Relaxed structures from a DFT study of the Frank partial of interstitial type in GaAs (F-43m)

They can include metastable forms and reference structures, such as a clean host or a free molecule. Learned potentials proposed many of the starting structures, and made any amorphous part.

A clean dipole's atoms and cell (156 As and 156 Ga atoms), relaxed in r2SCAN:
312
Lattice="20.8582 -21.2097 -0.1397 21.0889 21.2097 -0.3298 0 0 8.0168" pbc="T T T"
Ga 29.377 -9.97 -0.268
As 29.367 -7.49 -0.255
Ga 31.739 -6.914 -0.254
As 29.701 2.89 -0.279
Ga 24.915 3.666 -0.253
As 24.925 6.148 -0.286
Ga 20.181 6.955 -0.255
Ga 27.255 7.05 -0.329
As 20.204 9.409 -0.268
As 27.269 9.549 -0.344
As 24.809 15.902 -0.341
As 22.227 -16.705 -0.172
Ga 24.537 -15.934 -0.175
As 24.588 -13.52 -0.192
Ga 26.972 -12.954 -0.211
As 26.988 -10.509 -0.227
Ga 22.327 -9.409 -0.202
As 22.359 -6.958 -0.21
Ga 24.734 -6.252 -0.222
As 31.753 -4.425 -0.183
As 24.786 -3.777 -0.215
Ga 27.169 -3.062 -0.211
Ga 22.486 0.392 -0.21
As 22.541 2.861 -0.24
As 13.155 9.907 -0.171
Ga 22.153 -19.146 -0.149
As 8.472 -8.05 -0.058
As 27.178 -0.538 -0.133
Ga 5.979 -4.402 -0.02
Ga 3.57 -1.209 0.025
Ga 29.543 0.226 -0.021
As 3.521 1.205 0.032
As 8.348 4.058 -0.028
As 5.826 -2.008 0.089
Ga 7.99 1.68 0.169
As 9.842 0.03 0.36
Ga 33.278 1.545 1.129
Ga 35.634 -1.14 1.444
As 35.655 1.238 1.405
As 37.849 -2.013 1.501
As 33.095 3.916 1.537
Ga 35.293 5.057 1.509
As 35.294 -4.968 1.595
Ga 11.973 0.718 1.574
Ga 30.633 7.545 1.581
As 30.698 10.022 1.598
Ga 28.331 13.781 1.624
As 30.508 -10.924 1.726
As 32.87 -7.875 1.732
As 16.592 -0.35 1.71
Ga 28.483 3.719 1.719
As 21.371 6.142 1.747
As 28.458 6.269 1.673
Ga 23.727 6.943 1.72
As 23.741 9.407 1.702
Ga 19.04 10.242 1.739
Ga 26.062 10.293 1.665
As 19.055 12.682 1.723
As 26.067 12.754 1.659
Ga 21.384 13.441 1.695
As 21.371 15.878 1.682
Ga 23.66 16.706 1.668
Ga 16.818 16.788 1.704
Ga 21.363 19.994 1.669
Ga 18.87 -19.135 1.809
As 18.822 -16.693 1.829
Ga 21.109 -15.871 1.831
As 28.105 -13.845 1.791
As 21.122 -13.438 1.825
Ga 16.458 -12.737 1.842
Ga 23.453 -12.684 1.813
As 16.474 -10.282 1.84
As 23.479 -10.249 1.8
Ga 25.854 -9.609 1.781
Ga 18.796 -9.398 1.82
As 25.875 -7.147 1.779
As 18.825 -6.938 1.808
Ga 28.255 -6.522 1.758
Ga 14.103 -6.294 1.831
Ga 21.181 -6.136 1.795
As 28.289 -4.022 1.784
As 14.13 -3.76 1.79
As 21.231 -3.675 1.786
Ga 23.611 -2.919 1.791
Ga 16.482 -2.84 1.78
As 23.664 -0.444 1.805
Ga 26.024 0.348 1.848
Ga 18.942 0.446 1.758
As 26.118 2.844 1.755
As 18.959 2.919 1.771
As 11.856 3.281 1.812
Ga 21.339 3.679 1.763
Ga 14.239 3.955 1.792
As 14.278 6.459 1.807
Ga 16.653 7.112 1.778
As 16.673 9.575 1.773
Ga 12.024 10.858 1.845
Ga 14.411 13.814 1.768
As 21.103 -19.993 1.85
As 14.184 -13.732 1.863
Ga 11.818 -9.976 1.883
As 11.886 -7.495 1.891
Ga 9.443 -3.851 1.868
Ga 30.668 -3.393 1.859
Ga 9.66 7.806 1.854
As 7.231 -4.999 1.972
As 2.522 -2.06 2.024
As 30.63 -0.852 2.038
Ga 4.551 2.059 2.04
As 4.8 4.452 1.97
Ga 7.21 4.935 1.975
Ga 6.832 -1.163 2.105
As 9.227 -1.414 2.17
As 6.753 1.195 2.158
Ga 32.679 0.09 3.093
As 34.369 -1.68 3.449
Ga 36.678 2.053 3.419
Ga 38.917 -1.192 3.506
As 38.918 1.227 3.477
As 36.521 4.446 3.508
Ga 34.16 -4.076 3.6
As 13.092 -0.338 3.618
Ga 31.798 4.391 3.568
As 31.831 6.885 3.572
Ga 29.502 10.696 3.61
Ga 29.377 -9.97 3.74
Ga 15.419 0.493 3.699
As 29.701 2.89 3.729
As 24.925 6.148 3.722
Ga 27.255 7.05 3.679
As 20.204 9.409 3.74
As 27.269 9.548 3.664
Ga 22.547 10.187 3.709
As 22.546 12.633 3.696
Ga 17.914 13.523 3.73
Ga 24.854 13.472 3.668
As 17.933 15.944 3.707
As 24.809 15.902 3.667
Ga 20.244 16.713 3.688
As 20.298 19.157 3.671
As 22.227 -16.705 3.836
Ga 17.694 -15.881 3.835
Ga 24.537 -15.934 3.833
As 17.663 -13.457 3.843
As 24.588 -13.52 3.816
Ga 26.972 -12.954 3.797
Ga 19.972 -12.624 3.83
As 26.988 -10.509 3.782
As 19.982 -10.182 3.822
Ga 15.269 -9.548 3.847
Ga 22.327 -9.409 3.806
As 29.367 -7.49 3.754
As 15.306 -7.057 3.834
As 22.359 -6.958 3.798
Ga 31.739 -6.914 3.755
Ga 24.734 -6.252 3.787
Ga 17.633 -6.142 3.812
As 31.753 -4.425 3.825
As 24.786 -3.777 3.794
As 17.671 -3.666 3.788
Ga 27.169 -3.062 3.798
Ga 12.939 -2.941 3.79
Ga 20.042 -2.851 3.789
As 20.121 -0.384 3.771
Ga 22.486 0.392 3.798
As 22.541 2.861 3.769
As 15.387 3.013 3.785
Ga 24.915 3.666 3.756
Ga 17.764 3.758 3.777
Ga 10.779 4.339 3.845
As 17.81 6.232 3.778
As 10.793 6.836 3.844
Ga 20.181 6.955 3.754
Ga 13.162 7.428 3.82
As 13.155 9.907 3.837
Ga 15.535 10.474 3.782
As 15.543 12.919 3.768
Ga 22.153 -19.146 3.859
Ga 12.956 -13.115 3.874
As 13.017 -10.649 3.882
Ga 10.687 -6.824 3.902
As 10.744 -4.328 3.872
As 27.178 -0.538 3.875
As 8.472 -8.05 3.951
Ga 5.979 -4.402 3.988
Ga 3.57 -1.209 4.033
Ga 29.543 0.226 3.987
As 3.521 1.205 4.04
As 8.348 4.058 3.98
As 5.827 -2.008 4.097
Ga 7.99 1.68 4.178
As 9.842 0.03 4.368
Ga 33.278 1.545 5.137
As 35.655 1.238 5.413
As 37.849 -2.013 5.51
Ga 35.634 -1.14 5.453
As 33.095 3.916 5.546
Ga 35.293 5.057 5.518
As 35.294 -4.968 5.603
Ga 11.973 0.718 5.583
Ga 30.633 7.545 5.589
As 30.698 10.022 5.606
Ga 28.331 13.781 5.633
As 30.508 -10.924 5.734
As 32.87 -7.875 5.74
As 16.592 -0.35 5.719
Ga 28.483 3.719 5.728
As 28.458 6.269 5.681
Ga 23.727 6.943 5.728
As 23.741 9.407 5.71
Ga 19.04 10.242 5.748
Ga 26.062 10.293 5.673
As 19.055 12.682 5.732
As 26.067 12.754 5.668
Ga 21.384 13.441 5.703
As 21.371 15.878 5.691
Ga 23.66 16.706 5.676
Ga 16.818 16.788 5.712
Ga 21.363 19.994 5.677
Ga 18.87 -19.135 5.818
As 18.822 -16.693 5.837
Ga 21.109 -15.871 5.839
As 28.105 -13.845 5.799
As 21.122 -13.438 5.834
Ga 16.458 -12.737 5.85
Ga 23.453 -12.684 5.821
As 16.474 -10.282 5.849
As 23.479 -10.249 5.809
Ga 25.854 -9.609 5.789
Ga 18.796 -9.398 5.828
As 25.875 -7.147 5.787
As 18.825 -6.938 5.816
Ga 28.255 -6.522 5.766
Ga 14.103 -6.294 5.84
Ga 21.181 -6.136 5.803
As 28.289 -4.022 5.793
As 14.13 -3.76 5.799
As 21.231 -3.675 5.795
Ga 23.611 -2.919 5.8
Ga 16.482 -2.84 5.789
As 23.664 -0.444 5.813
Ga 18.942 0.446 5.766
As 26.118 2.844 5.764
As 18.959 2.919 5.78
As 11.856 3.281 5.82
Ga 21.339 3.679 5.772
Ga 14.239 3.955 5.8
As 21.371 6.142 5.756
As 14.278 6.459 5.815
Ga 16.653 7.112 5.786
As 16.673 9.575 5.781
Ga 14.411 13.814 5.777
As 21.102 -19.993 5.859
As 14.184 -13.732 5.872
Ga 11.818 -9.976 5.891
As 11.886 -7.495 5.899
Ga 9.443 -3.851 5.876
Ga 30.668 -3.393 5.867
Ga 26.024 0.348 5.856
Ga 9.66 7.806 5.863
Ga 12.024 10.858 5.853
As 7.231 -4.999 5.98
As 2.522 -2.06 6.033
As 30.63 -0.852 6.046
Ga 4.551 2.059 6.049
As 4.801 4.452 5.978
Ga 7.21 4.935 5.983
Ga 6.832 -1.163 6.113
As 9.227 -1.414 6.178
As 6.754 1.195 6.167
Ga 32.679 0.09 7.102
Ga 36.678 2.053 7.427
As 34.369 -1.68 7.458
Ga 38.917 -1.192 7.514
As 38.918 1.227 7.486
As 36.521 4.446 7.517
Ga 34.16 -4.076 7.609
As 13.092 -0.338 7.626
Ga 31.798 4.391 7.576
As 31.831 6.885 7.58
Ga 29.502 10.696 7.619
Ga 15.419 0.493 7.708
Ga 22.547 10.187 7.717
As 22.546 12.633 7.705
Ga 17.914 13.523 7.738
Ga 24.854 13.472 7.677
As 17.933 15.944 7.716
Ga 20.244 16.713 7.696
As 20.298 19.157 7.68
Ga 17.694 -15.881 7.843
Ga 19.972 -12.624 7.839
As 19.982 -10.182 7.831
As 15.306 -7.057 7.843
Ga 17.633 -6.142 7.821
As 17.671 -3.666 7.796
Ga 12.939 -2.94 7.799
Ga 20.042 -2.851 7.798
As 20.121 -0.384 7.779
As 15.387 3.013 7.793
Ga 17.764 3.758 7.786
As 17.81 6.232 7.786
Ga 13.162 7.428 7.828
Ga 15.535 10.474 7.791
As 15.543 12.919 7.777
As 17.663 -13.457 7.851
Ga 12.956 -13.115 7.882
As 13.017 -10.649 7.89
Ga 15.269 -9.548 7.856
Ga 10.686 -6.824 7.911
As 10.743 -4.328 7.881
Ga 10.779 4.339 7.853
As 10.793 6.836 7.853

The stacking fault alone (7 As and 7 Ga atoms), relaxed in r2SCAN:
14
Lattice="3.4714 0 2.0042 0 22.9474 0 0 0 4.0084" pbc="T T T"
Ga 2.025 8.609 2.004
As 2.025 11.064 2.004
Ga 2.025 18.433 2.004
As 2.025 20.901 2.004
As 3.182 1.225 4.008
Ga 0.868 2.049 4.008
As 0.868 4.517 4.008
Ga 3.182 5.338 4.008
As 3.182 7.791 4.008
Ga 0.868 11.882 4.008
As 0.868 14.337 4.008
Ga 3.182 15.155 4.008
As 3.182 17.608 4.008
Ga 3.182 21.721 4.008

A clean dipole's atoms and cell (156 As and 156 Ga atoms), relaxed in r2SCAN:
312
Lattice="20.8585 -21.2092 0.036 21.0901 21.2092 -0.0822 0 0 8.0168" pbc="T T T"
Ga 17.327 13.53 -0.051
Ga 26.385 -12.947 0.019
As 26.401 -10.502 0.049
As 19.395 -10.175 0.028
Ga 14.681 -9.54 0.021
Ga 21.74 -9.402 0.039
As 14.719 -7.05 0.05
Ga 10.099 -6.816 0.008
As 10.156 -4.321 0.039
Ga 10.191 4.345 0.049
As 17.223 6.239 0.044
As 24.338 6.154 0.013
Ga 19.594 6.962 0.026
Ga 26.668 7.057 -0.017
As 19.617 9.415 -0.009
As 26.682 9.555 -0.049
As 12.568 9.914 0.049
Ga 21.96 10.193 -0.03
Ga 14.949 10.481 0.01
As 14.956 12.925 -0.022
Ga 28.791 -9.964 0.078
As 28.781 -7.484 0.09
As 21.772 -6.952 0.066
Ga 31.153 -6.908 0.114
Ga 24.148 -6.246 0.079
Ga 17.046 -6.135 0.063
As 24.2 -3.771 0.106
As 17.084 -3.659 0.098
Ga 26.583 -3.056 0.125
Ga 12.352 -2.933 0.107
Ga 19.455 -2.845 0.098
As 19.535 -0.377 0.128
Ga 21.899 0.398 0.129
As 21.954 2.868 0.074
As 29.115 2.896 0.052
As 14.8 3.019 0.093
Ga 24.329 3.673 0.064
Ga 17.177 3.764 0.077
As 10.205 6.842 0.053
Ga 12.575 7.435 0.058
As 31.166 -4.419 0.175
As 26.593 -0.532 0.201
Ga 14.833 0.499 0.189
As 12.505 -0.331 0.274
Ga 28.958 0.232 0.317
Ga 32.692 1.554 1.477
As 8.64 -1.406 1.737
As 6.166 1.202 1.746
Ga 6.245 -1.157 1.806
Ga 35.046 -1.133 1.799
As 35.068 1.244 1.756
Ga 39.372 2.082 1.821
As 23.023 19.156 1.808
Ga 20.775 20 1.82
As 20.515 -19.986 1.915
Ga 37.089 -4.414 1.943
As 37.261 -2.006 1.854
Ga 3.963 2.065 1.857
As 32.507 3.925 1.882
Ga 6.622 4.941 1.932
Ga 34.707 5.064 1.872
Ga 30.046 7.552 1.917
As 30.111 10.029 1.923
As 25.48 12.76 1.924
Ga 20.798 13.448 1.935
Ga 27.745 13.788 1.909
As 20.784 15.884 1.895
Ga 23.074 16.712 1.882
As 25.071 -16.751 1.973
As 18.235 -16.686 1.958
Ga 20.522 -15.864 1.969
As 27.518 -13.838 2.022
As 13.596 -13.724 1.987
As 20.535 -13.431 2
Ga 15.871 -12.729 1.996
Ga 22.865 -12.677 2.011
As 15.887 -10.274 2.023
As 22.892 -10.242 2.041
Ga 11.23 -9.969 2.01
Ga 18.209 -9.391 2.035
As 11.299 -7.488 2.016
As 6.644 -4.992 1.961
As 34.707 -4.962 1.969
Ga 8.855 -3.842 2.046
Ga 27.897 3.726 2.047
As 20.784 6.148 2.033
As 27.871 6.276 1.99
Ga 23.14 6.949 2.014
Ga 16.065 7.119 2.045
Ga 9.073 7.812 2.049
As 23.155 9.413 1.976
As 16.086 9.582 2.016
Ga 18.453 10.249 1.993
Ga 25.475 10.299 1.954
As 18.468 12.689 1.955
Ga 13.825 13.821 1.981
As 29.921 -10.917 2.084
Ga 25.267 -9.602 2.055
As 32.284 -7.869 2.105
As 25.289 -7.141 2.081
As 18.238 -6.931 2.064
Ga 27.669 -6.516 2.096
Ga 13.515 -6.286 2.056
Ga 20.594 -6.129 2.073
As 27.703 -4.015 2.124
As 13.543 -3.753 2.104
As 20.644 -3.668 2.1
Ga 23.025 -2.913 2.111
Ga 15.895 -2.833 2.108
As 23.078 -0.438 2.141
Ga 18.356 0.453 2.134
As 25.532 2.85 2.075
As 18.373 2.925 2.085
As 11.268 3.288 2.079
Ga 20.752 3.686 2.073
Ga 13.651 3.961 2.087
As 13.691 6.465 2.065
Ga 11.437 10.864 2.056
Ga 30.082 -3.388 2.212
As 16.006 -0.343 2.18
Ga 25.438 0.355 2.181
Ga 11.385 0.724 2.318
As 30.046 -0.846 2.379
Ga 32.092 0.096 3.443
As 9.257 0.04 3.545
Ga 7.402 1.686 3.736
As 5.237 -2.002 3.822
As 33.781 -1.673 3.805
As 38.331 1.234 3.82
Ga 36.091 2.061 3.77
As 19.709 19.163 3.828
Ga 21.565 -19.139 3.92
Ga 2.981 -1.202 3.889
Ga 38.33 -1.185 3.856
As 2.933 1.212 3.863
As 7.76 4.064 3.933
Ga 31.21 4.398 3.911
As 35.934 4.454 3.872
As 31.244 6.892 3.911
Ga 33.459 8.101 3.913
Ga 28.915 10.703 3.929
As 21.96 12.64 3.942
As 28.974 13.167 3.915
Ga 24.267 13.479 3.926
As 24.223 15.909 3.891
As 17.346 15.95 3.914
Ga 19.657 16.719 3.894
As 21.639 -16.699 3.971
Ga 17.106 -15.874 3.965
Ga 23.95 -15.927 3.98
As 24.001 -13.513 4.013
As 17.075 -13.45 3.998
Ga 26.385 -12.947 4.028
Ga 19.384 -12.617 4.007
As 12.429 -10.641 4.013
As 19.395 -10.175 4.036
Ga 14.681 -9.54 4.03
Ga 21.74 -9.402 4.047
Ga 10.099 -6.816 4.017
Ga 5.392 -4.395 3.955
As 10.156 -4.321 4.047
Ga 33.573 -4.069 3.97
As 24.338 6.154 4.021
Ga 19.594 6.962 4.034
Ga 26.668 7.057 3.992
As 19.617 9.415 3.999
As 26.682 9.555 3.96
Ga 21.96 10.193 3.978
Ga 14.949 10.481 4.019
As 14.956 12.925 3.986
Ga 17.327 13.53 3.957
As 26.401 -10.502 4.058
Ga 28.791 -9.964 4.086
As 28.781 -7.484 4.099
As 14.719 -7.05 4.058
As 21.772 -6.952 4.075
Ga 31.153 -6.908 4.122
Ga 24.148 -6.246 4.087
Ga 17.046 -6.135 4.071
As 24.2 -3.771 4.114
As 17.084 -3.659 4.107
Ga 26.583 -3.056 4.133
Ga 12.352 -2.933 4.115
Ga 19.455 -2.845 4.106
As 19.535 -0.377 4.137
Ga 21.899 0.398 4.137
As 21.954 2.868 4.082
As 29.115 2.896 4.06
As 14.8 3.019 4.101
Ga 24.329 3.673 4.072
Ga 17.177 3.764 4.085
Ga 10.191 4.346 4.058
As 17.223 6.239 4.052
As 10.205 6.842 4.062
Ga 12.575 7.435 4.067
As 12.568 9.914 4.058
As 31.166 -4.419 4.184
As 26.593 -0.532 4.209
Ga 14.833 0.499 4.198
As 12.505 -0.331 4.283
Ga 28.958 0.232 4.326
Ga 32.692 1.554 5.485
As 8.638 -1.409 5.746
Ga 6.243 -1.157 5.814
Ga 35.046 -1.133 5.808
As 6.165 1.201 5.754
As 35.068 1.244 5.764
Ga 39.372 2.082 5.83
As 23.023 19.156 5.817
Ga 20.775 20 5.828
As 20.515 -19.986 5.924
As 37.261 -2.006 5.862
Ga 3.963 2.065 5.865
As 32.507 3.925 5.891
Ga 6.622 4.941 5.941
Ga 34.707 5.064 5.88
Ga 30.046 7.552 5.925
As 30.111 10.029 5.932
As 25.48 12.76 5.932
Ga 20.798 13.448 5.943
Ga 27.745 13.787 5.917
As 20.785 15.884 5.903
Ga 23.074 16.713 5.89
As 25.071 -16.751 5.981
As 18.235 -16.686 5.967
Ga 20.522 -15.864 5.977
As 27.518 -13.838 6.03
As 13.596 -13.724 5.995
As 20.535 -13.431 6.009
Ga 15.871 -12.729 6.005
Ga 22.865 -12.677 6.019
As 15.887 -10.274 6.032
As 22.892 -10.242 6.049
Ga 11.23 -9.969 6.019
Ga 18.209 -9.391 6.043
As 11.299 -7.487 6.024
As 6.643 -4.993 5.969
As 34.707 -4.962 5.977
Ga 37.089 -4.414 5.952
As 20.784 6.148 6.042
As 27.871 6.276 5.998
Ga 23.14 6.949 6.022
As 23.154 9.413 5.985
As 16.086 9.582 6.024
Ga 18.453 10.249 6.001
Ga 25.475 10.299 5.962
As 18.468 12.689 5.964
Ga 13.825 13.821 5.99
As 29.921 -10.917 6.093
Ga 25.267 -9.602 6.064
As 32.284 -7.869 6.114
As 25.289 -7.141 6.089
As 18.238 -6.931 6.072
Ga 27.669 -6.516 6.105
Ga 13.515 -6.286 6.065
Ga 20.594 -6.129 6.081
As 27.703 -4.015 6.132
Ga 8.855 -3.844 6.055
As 13.543 -3.753 6.113
As 20.644 -3.668 6.108
Ga 23.025 -2.913 6.12
Ga 15.895 -2.833 6.116
As 23.078 -0.438 6.149
Ga 18.356 0.453 6.143
As 25.532 2.85 6.083
As 18.373 2.925 6.093
As 11.268 3.288 6.088
Ga 20.752 3.686 6.082
Ga 27.897 3.726 6.055
Ga 13.651 3.961 6.096
As 13.691 6.465 6.073
Ga 16.065 7.119 6.054
Ga 9.073 7.812 6.057
Ga 11.437 10.864 6.065
Ga 30.082 -3.388 6.22
As 16.006 -0.343 6.188
Ga 25.438 0.355 6.189
Ga 11.384 0.724 6.326
As 30.046 -0.846 6.388
Ga 32.092 0.096 7.451
As 9.255 0.038 7.553
Ga 7.402 1.686 7.744
As 5.237 -2.002 7.831
As 33.781 -1.673 7.813
As 38.331 1.234 7.829
Ga 36.091 2.061 7.778
As 19.709 19.163 7.836
Ga 21.565 -19.139 7.929
Ga 2.981 -1.202 7.897
Ga 38.33 -1.185 7.865
As 2.933 1.212 7.872
As 7.76 4.064 7.942
Ga 31.21 4.398 7.919
As 35.934 4.454 7.88
As 31.244 6.892 7.92
Ga 33.459 8.101 7.921
Ga 28.915 10.703 7.938
As 28.974 13.167 7.924
Ga 24.267 13.479 7.934
As 24.223 15.909 7.9
As 17.346 15.95 7.923
Ga 19.657 16.719 7.903
As 21.639 -16.699 7.979
Ga 17.106 -15.874 7.974
Ga 23.95 -15.927 7.988
As 24.001 -13.513 8.021
As 17.075 -13.45 8.006
Ga 19.384 -12.617 8.016
As 12.429 -10.641 8.022
Ga 5.392 -4.395 7.963
Ga 33.573 -4.069 7.978
As 21.96 12.64 7.95
